Relaxed structures from a DFT study of a recoiling Ge atom in SiGe (F-43m); bonded to 4 Si, 144-atom cell at 0 K, 33° from pointing at a bonded neighbour, on a line that passes 0.6 Å from the Ge atom 3.9 Å ahead

They can include metastable forms, forms that only their symmetry keeps from distorting, and reference structures, such as a clean host or a free molecule. Many lattices were held, and may come from another functional. Learned potentials proposed many of the starting structures, and made any amorphous part.

A supercell after a recoil (72 Ge and 72 Si atoms), relaxed in r2SCAN:
144
Lattice="11.1062 -8.3296 -8.3296 11.1062 -8.3296 8.3296 -11.1062 -8.3296 8.3296" pbc="T T T"
Si 8.252 -8.426 -5.673
Ge 12.324 -9.797 -4.326
Ge 6.9 -9.812 -4.237
Ge 15.158 -12.405 -4.045
Si 10.931 -8.41 -2.959
Si 8.281 -11.213 -2.855
Si 5.521 -8.418 -2.845
Si 13.503 -11.033 -2.674
Ge 6.901 -12.594 -1.452
Ge 4.14 -9.831 -1.471
Ge 9.658 -9.831 -1.47
Ge 4.135 -4.261 -1.46
Ge 12.326 -12.686 -1.437
Ge 6.894 -7.03 -1.441
Si 2.769 -13.988 -0.072
Si 8.253 -14.029 -0.066
Si 13.854 -13.961 -0.086
Si 10.934 -11.318 -0.051
Si 5.526 -11.199 -0.059
Si 2.764 -8.418 -0.053
Si 8.283 -8.433 -0.075
Si 2.751 -2.869 -0.069
Si 5.514 -5.632 -0.041
Ge 12.43 -9.937 1.188
Ge 1.386 -15.367 1.33
Ge 6.897 -15.416 1.33
Ge 12.493 -15.359 1.317
Ge 18.003 -15.358 1.272
Ge -1.37 -12.607 1.312
Ge 4.149 -12.603 1.326
Ge 15.26 -12.563 1.296
Ge 1.379 -9.833 1.314
Ge 6.898 -9.797 1.332
Ge -1.372 -7.033 1.326
Ge 1.367 -4.26 1.315
Ge -1.429 -1.45 1.275
Ge 9.59 -12.66 1.355
Ge 4.121 -6.99 1.377
Si 11.111 -8.46 2.61
Si -0.086 -2.889 2.636
Si 2.746 -16.774 2.728
Si 8.309 -16.767 2.737
Si 13.875 -16.761 2.696
Si -0.013 -13.993 2.712
Si 5.531 -14.007 2.718
Si 11.097 -13.976 2.694
Si 16.639 -13.968 2.681
Si 2.756 -11.22 2.717
Si 8.271 -11.202 2.719
Si 13.867 -11.188 2.665
Si 0.004 -8.438 2.706
Si 5.516 -8.402 2.731
Si -2.78 -5.652 2.706
Si -2.688 -11.24 2.772
Si 2.744 -5.557 2.804
Ge -1.519 -15.335 4.028
Ge 12.499 -18.18 4.068
Ge 4.152 -15.392 4.126
Ge 9.744 -15.376 4.08
Ge 15.253 -15.358 4.08
Ge -4.193 -12.582 4.089
Ge 1.376 -12.614 4.121
Ge 6.914 -12.601 4.105
Ge 12.482 -12.565 4.074
Ge -1.346 -9.823 4.144
Ge 4.136 -9.82 4.101
Ge 9.71 -9.805 4.054
Ge 1.366 -7.044 4.099
Ge 6.89 -6.987 4.116
Ge -1.421 -4.266 4.093
Ge 6.907 -18.116 4.176
Ge -4.116 -7.033 4.155
Si 13.89 -19.587 5.431
Si 8.421 -13.917 5.444
Si 8.332 -19.525 5.492
Si 11.118 -16.781 5.468
Si -2.837 -13.97 5.487
Si 2.758 -14.022 5.5
Si 13.861 -13.972 5.468
Si -5.59 -11.208 5.471
Si 0.01 -11.222 5.526
Si 5.517 -11.222 5.483
Si 11.118 -11.159 5.466
Si -2.774 -8.467 5.521
Si 2.751 -8.428 5.489
Si 8.31 -8.405 5.458
Si -5.565 -5.661 5.48
Si -0.085 -5.722 5.468
Si 5.498 -5.569 5.523
Si 5.603 -16.633 5.599
Ge 12.496 -20.948 6.84
Ge 1.32 -15.499 6.751
Ge 6.918 -9.813 6.836
Ge 6.907 -20.843 6.9
Ge 9.729 -18.145 6.873
Ge 12.489 -15.377 6.86
Ge 7.085 -15.253 6.858
Ge -1.399 -12.632 6.881
Ge 4.16 -12.624 6.887
Ge 9.761 -12.544 6.861
Ge -4.189 -9.851 6.877
Ge 1.387 -9.824 6.9
Ge 12.495 -9.785 6.865
Ge -1.429 -7.079 6.906
Ge -6.952 -7.048 6.865
Ge 4.132 -7.023 6.863
Si 2.308 -17.623 7.394
Ge 4.558 -17.365 7.65
Si 8.306 -22.28 8.249
Si 11.113 -19.551 8.239
Si 0.005 -14.073 8.226
Si 11.11 -13.982 8.249
Si 5.673 -13.912 8.249
Si 8.332 -11.169 8.22
Si 5.521 -8.427 8.226
Si 8.361 -16.746 8.271
Si -2.797 -11.231 8.284
Si 2.775 -11.227 8.263
Si -5.586 -8.46 8.262
Si -0.011 -8.436 8.287
Si 11.098 -8.399 8.252
Si 5.6 -19.419 8.38
Ge 4.456 -15.516 9.504
Ge -1.427 -15.379 9.633
Ge 1.402 -12.673 9.604
Ge 4.155 -9.822 9.637
Ge -4.219 -12.573 9.702
Ge 6.989 -12.531 9.656
Ge -6.976 -9.824 9.664
Ge -1.401 -9.84 9.669
Ge 7.082 -18.162 9.76
Si 2.836 -14.15 10.867
Si -2.803 -13.978 11.039
Si 0.013 -11.259 11.013
Si 5.539 -11.208 11.027
Si 5.673 -16.772 11.107
Si -5.609 -11.163 11.12
Ge 1.401 -15.412 12.343
Ge 4.158 -12.687 12.332
Ge 4.161 -18.132 12.397
Ge -1.401 -12.599 12.418
Si 2.775 -16.752 13.79
Si 0.011 -14.004 13.76
Ge -1.402 -15.349 15.18

A supercell after a recoil (72 Ge and 72 Si atoms), relaxed in r2SCAN:
144
Lattice="11.1062 -8.3296 -8.3296 11.1062 -8.3296 8.3296 -11.1062 -8.3296 8.3296" pbc="T T T"
Si 8.326 -8.484 -5.727
Ge 6.922 -9.876 -4.354
Ge 12.55 -9.933 -4.31
Ge 14.278 -11.387 -3.237
Si 8.331 -11.276 -2.953
Si 5.55 -8.502 -2.927
Si 11.143 -8.536 -2.925
Ge 12.717 -12.788 -1.649
Ge 6.965 -12.687 -1.564
Ge 4.129 -9.908 -1.595
Ge 9.76 -9.938 -1.545
Ge 6.926 -7.146 -1.5
Ge 4.161 -4.343 -1.489
Si 11.234 -11.354 -0.233
Si 2.725 -8.449 -0.163
Si 13.913 -14.231 -0.072
Si 2.752 -14.076 -0.139
Si 8.33 -14.068 -0.139
Si 5.549 -11.318 -0.136
Si 8.358 -8.534 -0.149
Si 5.552 -5.738 -0.093
Si 2.764 -2.979 -0.073
Ge 18.108 -15.359 1.212
Ge 9.749 -12.669 1.201
Ge 15.275 -12.712 1.234
Ge 12.526 -9.916 1.206
Ge 6.934 -15.45 1.264
Ge 1.374 -15.436 1.267
Ge 12.369 -15.43 1.332
Ge 4.144 -12.737 1.29
Ge -1.319 -12.62 1.308
Ge 1.32 -9.856 1.291
Ge 7.003 -9.905 1.282
Si 4.186 -9.738 1.267
Ge -1.376 -7.099 1.316
Ge 4.103 -7.011 1.343
Ge 1.427 -4.403 1.339
Ge -1.371 -1.558 1.265
Si 2.757 -16.807 2.647
Si 16.66 -14.072 2.634
Si 13.888 -11.309 2.62
Si 11.15 -8.52 2.6
Si 0.022 -2.956 2.638
Si 8.277 -16.856 2.673
Si 13.745 -16.825 2.715
Si 0.01 -14.055 2.675
Si 5.564 -14.08 2.683
Si 11.024 -14.044 2.695
Si -2.787 -11.281 2.658
Si 2.75 -11.281 2.705
Si 8.384 -11.308 2.654
Si 5.619 -8.439 2.745
Si -2.798 -5.684 2.658
Si 0.037 -8.446 2.771
Ge 2.975 -5.53 2.981
Ge -1.388 -15.467 4.033
Ge 15.249 -15.462 4.016
Ge -4.172 -12.693 4.042
Ge 12.5 -12.682 4.031
Ge -1.427 -9.888 4.047
Ge 9.825 -9.926 3.993
Ge -4.183 -7.099 4.035
Ge -1.355 -4.349 4.037
Ge 6.881 -18.232 4.076
Ge 12.409 -18.226 4.088
Ge 4.164 -15.456 4.07
Ge 9.652 -15.449 4.073
Ge 1.336 -12.688 4.116
Ge 6.952 -12.671 4.05
Si 1.47 -7.123 4.124
Ge 7.035 -7.046 4.136
Ge 4.152 -9.867 4.167
Si 8.451 -8.55 5.343
Si 8.318 -19.588 5.442
Si 13.84 -19.641 5.385
Si -2.804 -14.099 5.432
Si 13.902 -14.05 5.416
Si -5.558 -11.296 5.433
Si 11.151 -11.295 5.441
Si -2.804 -8.493 5.438
Si 0.045 -5.773 5.409
Si -5.585 -5.689 5.38
Si 5.59 -16.792 5.487
Si 11.049 -16.824 5.463
Si 2.788 -14.051 5.454
Si 8.323 -14.037 5.471
Si -0.149 -11.337 5.459
Si 5.582 -11.28 5.467
Si 2.715 -8.549 5.611
Ge 5.505 -6.019 5.781
Ge 7.015 -9.836 6.743
Ge 6.991 -20.994 6.824
Ge 12.485 -21.007 6.812
Ge 4.213 -18.241 6.797
Ge 1.387 -15.459 6.81
Ge 12.429 -15.368 6.78
Ge 9.719 -12.637 6.828
Ge 1.244 -10.003 6.819
Ge -4.192 -9.894 6.834
Ge 12.517 -9.906 6.846
Ge -6.947 -7.113 6.799
Ge -1.386 -7.126 6.814
Ge 9.685 -18.204 6.851
Ge 6.959 -15.406 6.876
Ge -1.508 -12.716 6.888
Ge 4.148 -12.655 6.852
Si 6.07 -7.747 7.448
Si 3.838 -7.95 7.635
Si 8.429 -22.29 8.232
Si 5.579 -19.626 8.2
Si 11.113 -19.591 8.197
Si 2.801 -16.858 8.165
Si -0.048 -14.103 8.2
Si 5.545 -14.034 8.235
Si 2.636 -11.359 8.213
Si 8.326 -11.229 8.197
Si -5.576 -8.515 8.227
Si -0.055 -8.537 8.231
Si 11.113 -8.502 8.201
Si 8.326 -16.827 8.268
Si 11.092 -14.017 8.251
Si -2.905 -11.301 8.3
Ge 3.868 -9.754 9.451
Ge 6.919 -18.233 9.616
Ge -1.415 -15.467 9.599
Ge 4.158 -15.459 9.586
Ge 1.31 -12.74 9.615
Ge 6.917 -12.601 9.583
Ge -1.448 -9.918 9.62
Ge -6.962 -9.913 9.654
Ge -4.349 -12.65 9.776
Si 5.47 -11.115 10.822
Si 5.539 -16.838 10.992
Si 2.763 -14.074 10.971
Si -2.795 -14.041 10.979
Si -0.039 -11.297 10.994
Si -5.857 -11.311 11.3
Ge 4.156 -12.6 12.266
Ge 4.155 -18.244 12.365
Ge 1.396 -15.462 12.369
Ge -1.412 -12.668 12.389
Si 2.774 -16.855 13.761
Si -0.006 -14.07 13.751
Ge -1.384 -15.444 15.149

A supercell after a recoil (72 Ge and 72 Si atoms), relaxed in r2SCAN:
144
Lattice="11.1062 -8.3296 -8.3296 11.1062 -8.3296 8.3296 -11.1062 -8.3296 8.3296" pbc="T T T"
Si 8.323 -8.51 -5.689
Ge 6.936 -9.896 -4.299
Ge 12.459 -9.877 -4.322
Si 8.321 -11.286 -2.91
Ge 13.871 -11.291 -2.915
Si 5.546 -8.51 -2.911
Si 11.09 -8.502 -2.911
Ge 6.933 -12.674 -1.522
Ge 12.46 -12.699 -1.498
Ge 4.156 -9.892 -1.519
Ge 9.709 -9.897 -1.523
Ge 6.927 -7.122 -1.516
Ge 4.153 -4.352 -1.515
Si 2.765 -14.059 -0.135
Si 8.319 -14.063 -0.133
Si 13.871 -14.07 -0.127
Si 5.544 -11.286 -0.135
Si 11.088 -11.286 -0.127
Si 2.789 -8.49 -0.115
Si 8.32 -8.509 -0.134
Si 5.522 -5.756 -0.113
Si 2.764 -2.958 -0.134
Si 4.154 -7.126 1.249
Ge -1.401 -1.572 1.246
Ge 6.932 -15.452 1.257
Ge 12.482 -15.456 1.261
Ge 18.038 -15.45 1.255
Ge 1.377 -15.446 1.251
Ge -1.395 -12.67 1.254
Ge 4.155 -12.674 1.255
Ge 9.699 -12.67 1.261
Ge 15.261 -12.676 1.255
Ge 1.383 -9.889 1.254
Ge 6.925 -9.891 1.254
Ge 12.484 -9.9 1.255
Ge -1.398 -7.12 1.257
Ge 1.383 -4.352 1.253
Si 2.765 -16.834 2.636
Si 8.323 -16.839 2.644
Si 13.873 -16.842 2.646
Si -0.012 -14.061 2.644
Si 5.541 -14.064 2.643
Si 11.093 -14.06 2.643
Si 16.648 -14.064 2.644
Si -2.785 -11.287 2.647
Si 2.765 -11.284 2.641
Si 8.309 -11.281 2.647
Si 13.874 -11.286 2.643
Si -0.011 -8.51 2.645
Si 5.52 -8.488 2.619
Si 11.096 -8.51 2.644
Si 2.787 -5.762 2.613
Si -2.79 -5.733 2.642
Si -0.015 -2.962 2.635
Ge 6.936 -18.227 4.032
Ge 12.487 -18.229 4.034
Ge 4.154 -15.452 4.032
Ge 15.261 -15.452 4.033
Ge -1.406 -15.444 4.034
Ge 9.71 -15.449 4.036
Ge -4.18 -12.673 4.032
Ge 1.379 -12.673 4.029
Ge 6.925 -12.673 4.033
Ge 12.486 -12.675 4.03
Ge -1.4 -9.898 4.035
Ge 4.15 -9.887 4.023
Ge 9.706 -9.899 4.033
Ge -4.178 -7.122 4.031
Ge 1.385 -7.122 4.025
Ge 6.927 -7.126 4.023
Ge 4.177 -4.374 4.001
Ge -1.4 -4.348 4.031
Si 8.323 -19.615 5.42
Si 13.874 -19.614 5.424
Si 5.551 -16.834 5.419
Si 11.102 -16.839 5.423
Si -2.794 -14.057 5.425
Si 2.767 -14.06 5.418
Si 8.321 -14.056 5.42
Si 13.873 -14.063 5.419
Si -5.568 -11.289 5.425
Si -0.009 -11.286 5.419
Si 5.538 -11.278 5.413
Si 11.098 -11.285 5.418
Si -2.793 -8.513 5.42
Si 2.763 -8.51 5.42
Si 8.316 -8.512 5.414
Si -5.563 -5.732 5.421
Si -0.014 -5.742 5.416
Si 5.55 -5.738 5.418
Ge 6.933 -21.002 6.807
Ge 12.483 -21.002 6.808
Ge 4.177 -18.208 6.828
Ge 9.71 -18.225 6.808
Ge 1.382 -15.451 6.804
Ge 12.492 -15.451 6.813
Ge 6.937 -15.447 6.807
Ge -1.397 -12.673 6.808
Ge 4.154 -12.668 6.804
Ge 9.709 -12.669 6.808
Ge -4.178 -9.9 6.808
Ge 1.376 -9.898 6.811
Ge 6.928 -9.896 6.804
Ge 12.484 -9.897 6.807
Ge -6.953 -7.119 6.807
Ge -1.403 -7.129 6.806
Ge 4.152 -7.12 6.804
Si 8.321 -22.39 8.197
Si 5.55 -19.616 8.202
Si 11.101 -19.609 8.196
Si 2.767 -16.834 8.202
Si 8.322 -16.838 8.197
Si -0.009 -14.065 8.195
Si 5.542 -14.061 8.193
Si 11.096 -14.063 8.194
Si -2.789 -11.291 8.194
Si 2.765 -11.286 8.197
Si 8.315 -11.285 8.191
Si -5.565 -8.509 8.197
Si -0.014 -8.512 8.198
Si 5.542 -8.506 8.194
Si 11.094 -8.508 8.193
Ge 6.937 -18.227 9.589
Ge -1.398 -15.452 9.586
Ge 4.154 -15.445 9.59
Ge -4.178 -12.681 9.581
Ge 1.377 -12.674 9.584
Ge 6.929 -12.674 9.582
Ge -6.953 -9.899 9.583
Ge -1.401 -9.903 9.585
Ge 4.154 -9.896 9.582
Si 5.542 -16.84 10.973
Si -2.788 -14.063 10.972
Si 2.766 -14.058 10.976
Si -5.556 -11.285 10.967
Si -0.01 -11.287 10.975
Si 5.543 -11.283 10.973
Ge 4.153 -18.227 12.363
Ge 1.378 -15.449 12.362
Ge -1.399 -12.677 12.362
Ge 4.157 -12.672 12.363
Si 2.765 -16.838 13.75
Si -0.011 -14.063 13.751
Ge -1.404 -15.453 15.134
